Relaxed point defects in GaTi3O12Tl9 (Pm)

Each is one defect in a periodic cell, named by the atoms that it adds and removes. Nearby atoms may have rearranged, and its site needn't be the most stable one. Unless it was free, the lattice is the bulk crystal's, which may come from another functional.

Ti in place of one O atom (Ga4O47Ti13Tl36, charge +6), relaxed in r2SCAN:
100
Lattice="0.0333 7.6465 -9.8726 0.0333 -7.6465 -9.8726 -12.8203 0 -0.0242" pbc="T T T"
Ga -11.681 0.021 -19.703
O -10.682 -0.171 -18.116
Tl -1.901 0.097 -17.178
Tl -8.131 0.103 -17.145
Tl -11.673 1.802 -16.939
O -4.337 0.213 -16.77
Tl -11.324 -1.897 -16.421
O -8.653 -1.789 -15.639
O -8.566 2.052 -15.533
Ti -4.974 0.07 -15.1
O -5.453 -1.787 -15.046
O -5.706 2.231 -14.913
O -6.859 -3.829 -14.682
Ti -7.359 -1.933 -14.417
Tl -10.413 3.453 -14.43
O -6.909 0.026 -14.277
Ti -7.37 1.761 -14.265
O -3.68 0.185 -13.905
O -3.76 -3.837 -13.753
O -3.557 3.819 -13.759
Tl -1.294 -3.839 -13.541
Tl -1.204 3.824 -13.458
Tl -1.169 0.145 -13.392
Tl -10.6 -1.914 -12.953
O -8.045 -1.987 -12.743
O -7.974 5.401 -12.665
O -8.235 2.108 -12.606
Tl -4.245 -1.938 -12.384
Tl -4.276 2.024 -12.276
Tl -4.255 5.612 -12.264
O -1.905 -5.798 -11.959
O -1.939 -1.864 -12.035
O -1.942 5.741 -11.887
O -1.998 2.022 -11.826
Tl -7.082 -3.964 -11.659
Ti -9.607 1.954 -11.398
Tl -6.712 -0.252 -11.259
O -10.433 -3.931 -11.195
O -10.492 0.428 -11.22
O -10.567 3.443 -11.192
Tl -6.79 4.01 -11.007
Ti -1.259 -1.892 -10.364
Ti -1.251 -5.712 -10.268
O -0.765 -3.795 -10.304
O -0.847 0.026 -10.189
O -12.017 5.67 -10.171
Ti -1.297 5.787 -10.221
O -12.025 -1.847 -10.051
Ti -1.402 1.917 -10.125
Tl -9.188 -5.744 -9.882
Ti -11.679 -3.781 -9.875
O -0.926 3.866 -9.904
Tl -9.257 -1.924 -9.824
Ga -11.799 0.067 -9.793
Ti -11.834 3.799 -9.757
Tl -9.295 5.867 -9.672
O -12.117 -5.675 -9.609
O -12.282 1.942 -9.556
O -2.51 -1.943 -9.066
O -2.507 -5.68 -9.007
O -2.683 1.841 -8.876
O -2.567 5.881 -8.932
Tl -4.909 -2.098 -8.654
Tl -4.935 -5.651 -8.594
Tl -9.314 1.942 -8.552
Tl -4.934 5.971 -8.538
Tl -5.077 1.827 -8.416
O -10.687 -3.629 -8.331
O -10.726 0.043 -8.235
O -10.905 3.873 -8.207
Tl -7.899 -3.927 -7.396
Tl -1.838 -3.795 -7.387
Tl -7.491 4.187 -7.359
Tl -7.821 -0.463 -7.294
Tl -2.066 -0.14 -7.348
Tl -2.183 3.892 -7.28
O -4.188 -3.817 -7.083
O -4.618 3.857 -7.086
O -4.504 -0.31 -6.919
Tl -11.443 -1.809 -6.767
Tl -12.08 1.878 -6.712
O -8.519 1.87 -6.326
O -8.82 -2.402 -5.632
Ga -4.686 -3.819 -5.342
Ti -5.115 -0.134 -5.251
Ga -4.969 3.834 -5.283
O -5.518 1.747 -5.219
O -5.823 -2.31 -5.059
Ti -7.442 1.926 -4.851
O -7.124 -0.08 -4.703
Ti -7.542 -1.885 -4.47
O -3.826 -0.255 -4.034
Tl -1.332 -0.036 -3.621
O -8.236 1.946 -3.224
Tl -10.718 1.968 -3.177
Tl -10.936 -1.566 -2.819
Tl -4.287 1.88 -2.443
Tl -7.134 0.088 -1.765
O -10.411 0.17 -1.277
O -0.781 0.014 -0.246

Ti in place of one O atom (Ga4O47Ti13Tl36, charge -2), loosely relaxed in r2SCAN:
100
Lattice="0.0333 7.6465 -9.8726 0.0333 -7.6465 -9.8726 -12.8203 0 -0.0242" pbc="T T T"
O -10.815 -0.092 -18.135
Tl -8.231 -0.077 -17.277
Tl -1.937 0.006 -17.125
Tl -11.794 1.895 -17.025
O -4.311 0.041 -16.794
Tl -11.448 -1.825 -16.543
O -8.613 1.909 -15.8
O -8.794 -1.855 -15.517
O -5.549 -1.837 -15.07
Ti -4.989 0.014 -15.109
O -5.527 1.913 -15.085
Ti -7.377 1.94 -14.489
O -6.857 -3.789 -14.353
Tl -10.464 0.92 -14.392
O -6.969 3.806 -14.367
Ti -7.434 -1.868 -14.343
O -6.962 0.056 -14.321
O -3.667 0.017 -13.91
O -3.704 -3.828 -13.801
O -3.757 3.798 -13.737
Tl -1.34 -3.807 -13.472
Tl -1.362 3.808 -13.451
Tl -1.251 0.068 -13.289
Tl -10.669 -2.065 -12.916
O -8.165 -1.899 -12.686
Tl -4.3 -5.649 -12.269
Tl -4.392 -1.96 -12.272
Tl -4.35 1.955 -12.239
Tl -4.415 5.622 -12.235
O -1.92 -5.735 -11.851
O -2.022 -1.901 -11.882
Ti -9.795 1.889 -11.796
O -2.002 1.991 -11.759
O -2.016 5.701 -11.836
Tl -6.96 0.182 -11.473
O -10.739 3.439 -11.472
Tl -7.033 3.575 -11.415
O -10.495 -3.984 -11.296
Tl -7.1 -3.67 -11.337
O -10.646 0.342 -11.335
O -12.095 5.671 -10.268
Ti -1.269 -5.722 -10.155
O -12.102 -1.894 -10.234
Ti -1.305 -1.915 -10.235
Ti -1.3 5.75 -10.196
Tl -9.122 -5.852 -10.053
O -0.844 -3.803 -10.072
O -0.894 0.013 -10.067
Ti -1.367 1.93 -10.061
Ti -11.664 -3.776 -9.929
Ga -11.809 0.034 -9.857
Ti -11.758 3.796 -9.906
O -0.907 3.844 -9.904
Tl -8.998 5.594 -9.942
Ga -11.685 7.602 -9.93
O -12.123 -5.686 -9.774
Tl -9.103 -1.526 -9.737
O -12.246 1.934 -9.579
Tl -8.735 1.888 -9.274
O -2.533 -5.727 -8.873
O -2.511 -1.909 -8.878
O -2.525 5.813 -8.85
O -2.618 1.896 -8.775
Tl -4.986 -1.897 -8.477
O -10.759 4.018 -8.453
Tl -5.006 5.763 -8.474
Tl -5.031 -5.7 -8.416
O -10.734 -3.629 -8.373
Tl -5.044 1.92 -8.356
O -10.793 -0.229 -8.326
Tl -8.142 -3.723 -7.341
Tl -2.085 -3.779 -7.216
Tl -1.931 -0.03 -7.227
Tl -2.068 3.88 -7.18
Tl -7.78 0.024 -7.074
Tl -7.867 3.891 -7.127
O -4.471 -3.798 -7.001
O -4.477 3.859 -7.013
O -4.322 -0.054 -6.89
Tl -11.171 1.878 -6.928
Tl -11.424 -1.899 -6.696
O -8.8 -1.857 -5.642
O -8.666 1.884 -5.607
Ga -5.042 -3.798 -5.234
Ti -5.009 -0.012 -5.194
O -5.55 1.872 -5.202
Ga -5.041 3.846 -5.24
O -5.586 -1.901 -5.129
Ti -7.479 -1.92 -4.423
Ti -7.378 1.931 -4.386
O -6.907 -0.005 -4.299
O -3.68 0.024 -4.013
Tl -1.294 -0.018 -3.465
Tl -10.658 1.847 -3.217
Tl -10.724 -1.827 -3.085
O -8.206 -1.976 -2.763
O -8.11 1.985 -2.709
Tl -6.921 -0.077 -1.579
O -10.477 0.134 -1.426
O -0.823 -0.001 -0.183

Ti in place of one O atom (Ga4O47Ti13Tl36, charge +3, atomic moments summing to 0.7 μB), loosely relaxed in r2SCAN:
100
Lattice="0.0333 7.6465 -9.8726 0.0333 -7.6465 -9.8726 -12.8203 0 -0.0242" pbc="T T T"
Ga -11.786 -0.045 -19.538
O -10.907 -0.026 -17.882
Tl -1.903 -0.089 -17.22
Tl -8.441 -0.102 -16.91
O -4.311 -0.202 -16.838
Tl -11.561 -2.019 -16.697
Tl -11.57 1.958 -16.69
Ti -4.959 -0.139 -15.174
O -5.281 1.843 -15.085
O -5.652 -2.107 -14.966
O -6.908 0.016 -14.759
Ti -7.121 1.916 -14.612
O -6.87 3.828 -14.598
O -9.349 -0.992 -14.423
Ti -7.464 -1.897 -14.299
O -7.771 -3.688 -14.245
O -3.676 -0.22 -13.929
O -3.742 -3.848 -13.633
O -3.825 3.889 -13.646
Tl -1.4 -3.978 -13.532
Tl -1.248 -0.081 -13.518
Tl -1.437 3.934 -13.522
O -8.422 1.691 -13.226
Tl -11.271 -2.431 -12.972
Ti -9.022 -0.057 -12.9
Tl -11.219 2.388 -12.941
O -7.673 -1.262 -12.462
Tl -4.316 1.884 -12.395
Tl -4.252 -1.979 -12.221
Tl -4.354 5.765 -12.203
Tl -4.354 -5.646 -12.095
O -1.881 -1.953 -11.968
O -1.963 1.829 -12.049
O -2.008 5.785 -11.925
O -2.004 -5.72 -11.822
Tl -7.248 3.756 -11.774
O -10.414 -0.077 -11.699
Tl -7.248 -3.909 -11.58
O -10.505 4.137 -11.254
O -10.445 -4.118 -11.126
Tl -6.273 -0.02 -10.626
O -11.998 1.931 -10.354
Ti -1.255 1.88 -10.39
Ti -1.242 -1.918 -10.283
O -0.823 3.795 -10.311
O -12.007 -1.959 -10.197
O -0.726 -0.008 -10.18
Ti -1.331 5.711 -10.235
Ti -1.32 -5.739 -10.138
O -0.831 -3.823 -10.077
Ga -11.637 -0.016 -10.148
Ti -11.704 3.842 -9.918
Tl -9.128 5.825 -9.88
Tl -9.198 -5.954 -9.832
Ti -11.687 -3.866 -9.815
Tl -9.139 -1.95 -9.704
Tl -9.163 1.931 -9.736
O -12.193 -5.731 -9.574
O -12.239 5.664 -9.547
O -2.462 1.9 -9.054
O -2.497 -1.856 -8.986
O -2.597 5.666 -8.985
O -2.57 -5.757 -8.852
O -10.517 0.048 -8.655
Tl -5.036 5.609 -8.484
Tl -4.879 2.078 -8.434
O -10.693 3.584 -8.408
Tl -5.023 -5.722 -8.34
O -10.726 -3.666 -8.277
Tl -4.913 -1.886 -8.298
Tl -8.032 -4.041 -7.373
Tl -1.915 0.05 -7.395
Tl -1.848 3.778 -7.382
Tl -1.95 -3.769 -7.315
Tl -7.96 0.076 -7.34
Tl -8.142 4.002 -7.239
O -4.335 -3.742 -6.976
O -4.167 3.831 -6.963
Tl -11.279 -1.742 -6.787
O -4.363 0.257 -6.846
Tl -11.375 1.765 -6.789
O -8.686 -1.902 -6.019
O -8.917 1.882 -5.922
Ga -4.952 -3.684 -5.251
Ga -4.832 3.815 -5.263
O -5.524 -1.759 -5.213
Ti -5.127 0.182 -5.218
O -5.826 2.19 -5.129
Ti -7.452 -1.853 -4.719
O -7.085 0.082 -4.712
Ti -7.71 1.988 -4.591
O -3.926 0.232 -3.895
Tl -1.415 0.055 -3.551
O -8.206 -1.916 -3.059
Tl -10.71 -1.683 -3.127
Tl -10.84 1.699 -3.005
O -8.353 1.738 -2.899
Tl -7.087 -0.042 -1.771
O -10.532 -0.062 -1.131
O -0.883 -0.019 -0.262

Ti in place of one O atom (Ga4O47Ti13Tl36, charge +1, atomic moments summing to 0.9 μB), loosely relaxed in r2SCAN:
100
Lattice="0.0333 7.6465 -9.8726 0.0333 -7.6465 -9.8726 -12.8203 0 -0.0242" pbc="T T T"
Ga -11.631 -0.037 -19.713
O -10.597 0.034 -18.133
Tl -8.139 -0.175 -17.52
Tl -1.678 0.005 -17.154
Tl -11.32 -1.886 -16.727
Tl -11.355 1.884 -16.675
O -4.009 -0.004 -16.618
O -8.785 1.755 -16.009
O -8.686 -1.907 -15.794
O -5.76 1.792 -15.457
O -5.508 -1.848 -15.122
Ti -4.974 0.003 -15.083
Ti -7.525 1.673 -14.755
O -6.865 -3.824 -14.57
Ti -7.44 -1.971 -14.511
O -6.992 -0.063 -14.258
O -3.853 0.14 -13.707
O -3.862 -3.827 -13.568
Tl -1.418 -3.824 -13.387
Tl -1.344 -0.015 -13.354
Tl -2.062 3.825 -13.421
O -5.195 3.823 -13.3
Tl -10.757 -1.926 -12.99
Tl -10.886 1.831 -12.96
O -8.092 2.245 -13.046
Ti -7.038 3.82 -12.983
O -8.234 -2.058 -12.87
Tl -4.386 -5.678 -12.124
Tl -4.388 -1.968 -12.135
O -2 1.919 -11.865
O -2 5.733 -11.863
O -2.05 -5.77 -11.845
O -2.053 -1.877 -11.849
Tl -7.208 -0.08 -11.688
Tl -4.315 1.526 -11.686
Tl -4.321 6.11 -11.683
Tl -7.229 -3.82 -11.487
O -10.496 0.02 -11.303
O -10.631 3.812 -11.298
O -10.546 -3.824 -11.217
O -0.736 0.013 -10.251
Tl -5.89 3.816 -10.263
Ti -1.249 -5.743 -10.197
O -0.817 -3.821 -10.249
Ti -1.248 -1.9 -10.203
Ti -1.253 1.912 -10.179
Tl -8.944 2.087 -10.21
O -0.827 3.824 -10.162
Tl -8.933 5.538 -10.219
Ti -1.252 5.736 -10.18
Tl -9.255 -5.829 -9.9
Tl -9.254 -1.811 -9.897
Ti -11.694 -3.821 -9.818
Ga -11.666 0.041 -9.841
Ti -11.676 3.822 -9.813
O -12.119 -5.714 -9.716
O -12.118 -1.926 -9.728
O -12.14 1.95 -9.655
O -12.133 5.697 -9.679
O -2.471 1.848 -8.882
O -2.468 5.796 -8.88
O -2.413 -5.747 -8.838
O -2.409 -1.89 -8.84
O -10.492 3.827 -8.405
Tl -4.891 -5.728 -8.264
O -10.631 -3.817 -8.305
Tl -4.887 -1.914 -8.265
O -10.627 -0.038 -8.263
Tl -4.899 1.846 -8.093
Tl -4.9 5.788 -8.1
Tl -8.17 0.171 -7.638
Tl -8.058 -3.816 -7.498
Tl -8.091 3.82 -7.395
Tl -1.706 -0.004 -7.279
Tl -1.909 -3.82 -7.172
Tl -1.882 3.822 -7.248
Tl -11.356 1.887 -6.857
O -4.214 3.819 -6.858
Tl -11.389 -1.878 -6.797
O -4.291 -3.819 -6.741
O -4.033 -0.002 -6.732
O -8.829 -1.751 -6.117
O -8.718 1.904 -5.918
O -5.799 -1.791 -5.58
Ga -5.495 -3.822 -5.362
Ti -5.009 -0.005 -5.204
O -5.544 1.844 -5.247
Ga -4.98 3.821 -5.187
Ti -7.563 -1.672 -4.869
Ti -7.474 1.971 -4.632
O -7.026 0.062 -4.372
O -3.891 -0.141 -3.824
Tl -1.382 0.017 -3.482
O -8.126 -2.25 -3.163
Tl -10.927 -1.832 -3.071
Tl -10.793 1.924 -3.12
O -8.267 2.06 -2.991
Tl -7.242 0.083 -1.804
O -10.535 0.003 -1.434
O -0.771 -0.009 -0.364

Ti in place of one O atom (Ga4O47Ti13Tl36, charge +5, atomic moments summing to 0.6 μB), loosely relaxed in r2SCAN:
100
Lattice="0.0333 7.6465 -9.8726 0.0333 -7.6465 -9.8726 -12.8203 0 -0.0242" pbc="T T T"
Ga -11.721 -0.041 -19.546
O -10.747 -0.052 -17.925
Tl -8.24 0.013 -17.437
Tl -1.866 -0.093 -17.204
O -4.252 -0.182 -16.799
Tl -11.571 1.935 -16.761
Tl -11.666 -1.905 -16.711
Ti -4.926 -0.179 -15.158
O -6.983 -0.016 -15.12
O -5.645 -2.089 -14.882
O -5.251 1.767 -14.88
Ti -7.081 1.862 -14.658
O -6.89 3.783 -14.684
O -9.309 -1.021 -14.383
O -7.78 -3.605 -14.263
Ti -7.468 -1.832 -14.326
O -3.652 -0.286 -13.898
O -3.751 -3.837 -13.556
O -3.854 3.897 -13.572
Tl -1.417 -3.989 -13.512
Tl -1.251 -0.101 -13.531
Tl -1.457 3.933 -13.499
O -8.284 1.613 -13.214
Tl -11.355 -2.413 -12.95
Ti -9.011 -0.066 -12.878
Tl -11.313 2.337 -12.914
O -7.546 -1.2 -12.56
Tl -4.279 1.858 -12.333
Tl -4.209 -1.958 -12.149
Tl -4.316 5.771 -12.111
Tl -4.312 -5.653 -12.026
O -1.932 1.816 -12.034
O -1.853 -1.955 -11.931
O -1.975 5.781 -11.887
O -1.971 -5.738 -11.785
Tl -7.158 3.747 -11.816
Tl -7.106 -3.856 -11.602
O -10.338 -0.101 -11.623
O -10.556 4.12 -11.282
O -10.544 -4.134 -11.205
Tl -6.198 -0.01 -10.532
O -11.999 1.905 -10.386
Ti -1.278 1.867 -10.356
O -0.817 3.783 -10.25
O -12.009 -1.959 -10.204
Ti -1.256 -1.927 -10.238
Ti -1.303 5.716 -10.197
Tl -9.166 -5.863 -10.146
Ti -1.299 -5.759 -10.101
Ga -11.665 -0.026 -10.118
O -0.75 -0.013 -10.079
Tl -9.134 5.8 -10.118
O -0.827 -3.833 -10.022
Ti -11.716 3.826 -9.909
Ti -11.697 -3.87 -9.818
Tl -9.187 1.905 -9.764
Tl -9.181 -1.916 -9.715
O -12.166 -5.737 -9.506
O -12.192 5.655 -9.513
O -2.523 1.907 -9.059
O -2.539 -1.885 -8.963
O -2.576 5.68 -8.955
O -2.558 -5.785 -8.825
O -10.512 0.024 -8.654
Tl -5.008 5.611 -8.452
Tl -4.907 2.108 -8.36
O -10.702 3.491 -8.404
Tl -4.978 -5.721 -8.34
O -10.684 -3.633 -8.31
Tl -4.909 -1.927 -8.241
Tl -8.158 -3.999 -7.362
Tl -1.958 0.046 -7.382
Tl -7.955 0.1 -7.351
Tl -1.848 3.767 -7.362
Tl -1.949 -3.784 -7.276
Tl -8.648 4.136 -7.06
O -4.337 -3.777 -6.902
O -4.163 3.844 -6.9
Tl -11.334 -1.759 -6.807
O -4.402 0.248 -6.8
Tl -11.464 1.682 -6.824
O -8.682 -1.942 -6.086
O -8.887 2.001 -5.991
Ga -4.952 -3.64 -5.189
Ti -5.148 0.192 -5.17
Ga -4.816 3.828 -5.199
O -5.552 -1.752 -5.135
O -5.822 2.209 -5.054
O -7.145 0.1 -4.754
Ti -7.477 -1.859 -4.745
Ti -7.703 2.029 -4.605
O -3.948 0.232 -3.847
Tl -1.434 0.044 -3.548
Tl -10.773 -1.71 -3.21
O -8.233 -1.952 -3.099
Tl -10.89 1.7 -3.147
O -8.365 1.806 -2.933
Tl -7.023 -0.033 -1.865
O -10.551 -0.049 -1.216
O -0.831 -0.026 -0.222

Ti in place of one O atom (Ga4O47Ti13Tl36, charge -1, atomic moments summing to 0.6 μB), loosely relaxed in r2SCAN:
100
Lattice="0.0333 7.6465 -9.8726 0.0333 -7.6465 -9.8726 -12.8203 0 -0.0242" pbc="T T T"
O -10.727 -0.108 -18.102
Tl -8.144 -0.051 -17.278
Tl -1.903 -0.001 -17.122
Tl -11.706 1.946 -16.992
O -4.275 0.01 -16.811
Tl -11.419 -1.877 -16.601
O -8.611 1.908 -15.769
O -8.785 -1.795 -15.515
O -5.519 1.926 -15.184
O -5.544 -1.826 -15.069
Ti -4.967 0.014 -15.131
Ti -7.326 1.948 -14.518
O -6.878 -3.775 -14.367
Tl -10.468 0.733 -14.437
Ti -7.423 -1.858 -14.345
O -6.926 0.075 -14.299
O -6.927 3.806 -14.317
O -3.658 0.048 -13.921
O -3.725 -3.807 -13.775
O -3.732 3.812 -13.769
Tl -1.35 -3.816 -13.455
Tl -1.329 3.8 -13.443
Tl -1.236 0.059 -13.29
Tl -10.665 -2.162 -12.894
O -8.152 -1.88 -12.68
Tl -4.304 -5.641 -12.262
Tl -4.381 -1.921 -12.277
Tl -4.347 1.982 -12.256
Tl -4.383 5.599 -12.25
O -2.013 -1.892 -11.882
Ti -9.907 1.867 -11.853
O -1.936 -5.748 -11.848
O -2.01 1.959 -11.784
O -2.005 5.705 -11.84
Tl -6.98 0.206 -11.541
O -10.865 3.407 -11.511
Tl -7.131 3.623 -11.5
Tl -7.055 -3.689 -11.36
O -10.541 -4.028 -11.251
O -10.708 0.313 -11.335
Ti -1.275 -5.73 -10.152
Ti -1.296 -1.92 -10.228
Ti -1.285 5.744 -10.194
Tl -9.076 -5.85 -10.06
O -0.824 -3.816 -10.125
O -12.091 -1.898 -10.082
O -0.884 0.005 -10.077
Ti -1.378 1.918 -10.078
O -12.076 5.66 -10.125
O -0.903 3.829 -9.963
Tl -9.043 5.74 -9.964
Ti -11.668 -3.787 -9.866
Ti -11.761 3.772 -9.884
Ga -11.683 7.614 -9.861
Tl -9.079 -1.526 -9.79
Ga -11.805 0.038 -9.798
O -12.146 -5.692 -9.608
O -12.274 1.926 -9.512
Tl -8.803 1.922 -9.272
O -2.53 -5.729 -8.875
O -2.505 -1.931 -8.883
O -2.501 5.8 -8.85
O -2.636 1.897 -8.807
Tl -4.992 -1.895 -8.475
Tl -4.995 5.758 -8.481
Tl -5.03 -5.687 -8.403
Tl -5.071 1.928 -8.367
O -10.71 3.913 -8.427
O -10.702 -3.656 -8.31
O -10.703 -0.123 -8.302
Tl -8.186 -3.72 -7.35
Tl -2.041 -3.785 -7.216
Tl -1.959 -0.027 -7.235
Tl -2.084 3.858 -7.18
Tl -7.854 0.024 -7.086
Tl -7.91 3.91 -7.146
O -4.401 -3.772 -7.016
O -4.482 3.864 -7.004
O -4.338 -0.032 -6.897
Tl -11.353 1.896 -6.878
Tl -11.395 -1.844 -6.698
O -8.684 1.914 -5.656
O -8.829 -1.899 -5.622
Ga -5.011 -3.772 -5.264
O -5.606 -1.898 -5.18
Ti -5.025 -0.007 -5.204
O -5.561 1.884 -5.193
Ga -5.046 3.854 -5.234
Ti -7.477 -1.917 -4.439
O -6.936 -0.002 -4.355
Ti -7.401 1.941 -4.418
O -3.704 0.001 -4.008
Tl -1.306 -0.016 -3.469
Tl -10.669 1.798 -3.2
Tl -10.714 -1.837 -3.104
O -8.185 -1.951 -2.764
O -8.124 1.983 -2.738
Tl -6.864 -0.045 -1.59
O -10.491 0.124 -1.376
O -0.801 -0.001 -0.214

Ti in place of one Ga atom (Ga3O48Ti13Tl36, charge +1), loosely relaxed in r2SCAN:
100
Lattice="0.0333 7.6465 -9.8726 0.0333 -7.6465 -9.8726 -12.8203 0 -0.0242" pbc="T T T"
Ga -11.724 -0.001 -19.576
O -10.626 0.003 -18.025
Tl -8.114 0.006 -17.175
Tl -1.92 -0.01 -17.202
O -4.309 0.026 -16.844
Tl -11.426 -1.874 -16.572
Tl -11.435 1.86 -16.574
O -8.715 -1.882 -15.681
O -8.748 1.895 -15.667
O -5.562 -1.868 -15.166
Ti -5.013 -0.005 -15.166
O -5.595 1.914 -15.179
O -6.893 -3.824 -14.421
Ti -7.427 -1.913 -14.442
Ti -7.463 1.914 -14.428
O -6.941 3.822 -14.374
O -6.919 0.013 -14.328
O -3.717 0.022 -13.93
O -3.757 3.821 -13.903
O -3.795 -3.824 -13.754
Tl -1.349 -3.823 -13.485
Tl -1.226 -0.014 -13.403
Tl -1.213 3.821 -13.408
Tl -10.691 -1.889 -12.893
Tl -10.707 1.859 -12.874
O -8.197 -1.938 -12.773
O -8.22 1.927 -12.756
Tl -4.301 -5.709 -12.326
Tl -4.301 -1.938 -12.327
Tl -4.278 1.883 -12.276
Tl -4.277 5.759 -12.277
O -1.962 -5.75 -11.92
O -1.962 -1.898 -11.919
O -1.953 1.899 -11.929
O -1.951 5.745 -11.93
Tl -7.11 -3.824 -11.575
Tl -7.061 -0.016 -11.614
Tl -7.145 3.822 -11.546
O -10.529 -3.826 -11.056
O -10.475 -0.002 -11.083
O -10.525 3.823 -11.052
Ti -1.292 -5.734 -10.223
O -0.833 -3.824 -10.208
Ti -1.292 -1.914 -10.223
O -0.791 0 -10.199
Ti -1.29 1.914 -10.218
O -0.827 3.823 -10.233
Ti -1.291 5.731 -10.218
Tl -9.217 -5.835 -9.849
Tl -9.219 -1.815 -9.844
Tl -9.219 1.809 -9.816
Tl -9.216 5.838 -9.82
Ti -11.724 -3.824 -9.698
Ga -11.757 -0.001 -9.704
Ti -11.724 3.822 -9.696
O -12.192 -5.71 -9.581
O -12.192 -1.938 -9.583
O -12.194 1.936 -9.575
O -12.195 5.708 -9.574
O -2.557 1.911 -8.96
O -2.559 5.735 -8.961
O -2.548 -5.735 -8.944
O -2.549 -1.913 -8.944
Tl -5.012 -5.761 -8.511
Tl -5.013 -1.89 -8.51
Tl -5.045 1.941 -8.431
Tl -5.046 5.705 -8.432
O -10.698 -3.824 -8.156
O -10.659 -0.004 -8.154
O -10.694 3.822 -8.16
Tl -8.191 -3.825 -7.331
Tl -1.942 -3.824 -7.32
Tl -8.147 -0.011 -7.298
Tl -1.953 0.009 -7.329
Tl -8.137 3.825 -7.316
Tl -2.041 3.823 -7.274
O -4.351 -3.824 -6.967
O -4.342 -0.029 -6.97
O -4.398 3.823 -7.019
Tl -11.464 -1.859 -6.702
Tl -11.458 1.875 -6.699
O -8.779 -1.898 -5.795
O -8.748 1.883 -5.81
Ti -5.071 -3.825 -5.296
O -5.628 -1.916 -5.303
Ti -5.047 0.003 -5.292
O -5.594 1.867 -5.295
Ga -5.048 3.822 -5.282
Ti -7.494 -1.918 -4.556
Ti -7.46 1.91 -4.57
O -6.952 -0.013 -4.455
O -3.751 -0.023 -4.056
Tl -1.259 0.013 -3.53
Tl -10.737 -1.877 -3.001
Tl -10.722 1.868 -3.023
O -8.252 -1.931 -2.884
O -8.229 1.934 -2.899
Tl -7.092 0.01 -1.741
O -10.51 -0.001 -1.211
O -0.823 -0.002 -0.329

Tl in place of one O atom (Ga4O47Ti12Tl37, charge +1), loosely relaxed in r2SCAN:
100
Lattice="0.0333 7.6465 -9.8726 0.0333 -7.6465 -9.8726 -12.8203 0 -0.0242" pbc="T T T"
Ga -11.723 0.021 -19.499
O -10.656 0.024 -17.922
Tl -7.822 0.174 -17.334
Tl -1.919 0.008 -17.198
O -4.28 0.012 -16.851
Tl -11.723 2.035 -16.771
Tl -11.657 -1.923 -16.639
O -8.564 -1.789 -15.825
Ti -4.917 -0.013 -15.152
O -5.468 -1.89 -15.118
O -5.425 1.892 -15.078
Tl -9.896 0.23 -14.936
O -6.962 3.798 -14.6
O -6.899 -3.829 -14.466
Ti -7.35 -1.934 -14.498
O -6.871 0.009 -14.386
Ti -7.267 1.904 -14.42
O -3.618 -0.023 -13.928
O -3.792 -3.86 -13.728
O -3.804 3.867 -13.726
Tl -1.362 -3.854 -13.487
Tl -1.378 3.87 -13.495
Tl -1.191 0.008 -13.394
O -8.207 -1.9 -12.876
O -8.234 1.943 -12.893
Tl -10.791 -1.968 -12.75
Tl -10.952 2.059 -12.614
Tl -4.322 -5.728 -12.302
Tl -4.304 -1.931 -12.33
Tl -4.301 1.935 -12.308
Tl -4.318 5.717 -12.281
O -1.986 -5.775 -11.908
O -1.969 -1.887 -11.942
O -1.944 1.931 -11.925
O -1.979 5.759 -11.885
Tl -7.124 -3.777 -11.614
Tl -7.124 -0.023 -11.612
Tl -7.218 3.815 -11.532
O -10.536 -3.967 -11.057
O -10.479 0.029 -11.12
O -10.487 3.938 -10.978
O -0.84 -3.833 -10.257
Ti -1.3 -1.912 -10.254
Ti -1.322 -5.737 -10.212
O -0.803 0.014 -10.184
Ti -1.284 1.94 -10.23
O -0.803 3.85 -10.206
Ti -1.298 5.747 -10.192
Tl -9.176 -5.791 -9.94
Tl -9.215 1.75 -9.753
Ti -11.749 -3.825 -9.722
O -12.166 -1.94 -9.724
Tl -9.233 -1.837 -9.728
Ga -11.762 0 -9.743
O -12.142 1.955 -9.683
Tl -9.196 5.92 -9.701
Ti -11.715 3.853 -9.647
O -12.206 5.731 -9.465
O -12.25 -5.695 -9.448
O -2.553 -1.921 -8.973
O -2.54 1.938 -8.956
O -2.583 -5.729 -8.949
O -2.555 5.748 -8.923
Tl -5.014 -5.682 -8.471
Tl -5.046 -1.92 -8.46
Tl -5.026 1.92 -8.455
Tl -5.037 5.691 -8.434
O -10.725 -3.727 -8.187
O -10.652 -0.016 -8.205
O -10.719 3.782 -8.099
Tl -1.933 -0.001 -7.351
Tl -8.169 -3.906 -7.26
Tl -2.038 -3.783 -7.294
Tl -8.049 0.013 -7.293
Tl -8.141 3.818 -7.347
Tl -2.036 3.802 -7.259
O -4.377 -3.804 -7.034
O -4.311 -0.015 -6.96
O -4.381 3.8 -7.019
Tl -11.441 1.83 -6.661
Tl -11.418 -1.826 -6.647
O -8.748 -1.876 -5.882
O -8.766 1.88 -5.817
Ga -5.006 -3.787 -5.292
O -5.592 -1.885 -5.268
Ti -5.022 -0.005 -5.284
O -5.595 1.864 -5.279
Ga -5.016 3.784 -5.277
Ti -7.471 -1.915 -4.616
Ti -7.468 1.902 -4.582
O -6.977 -0.01 -4.502
O -3.743 -0.009 -4.029
Tl -1.287 -0.012 -3.521
Tl -10.729 1.825 -3.074
Tl -10.712 -1.827 -2.951
O -8.216 -1.986 -2.944
O -8.23 1.939 -2.911
Tl -7.055 -0.032 -1.749
O -10.509 0.033 -1.131
O -0.802 0.01 -0.323
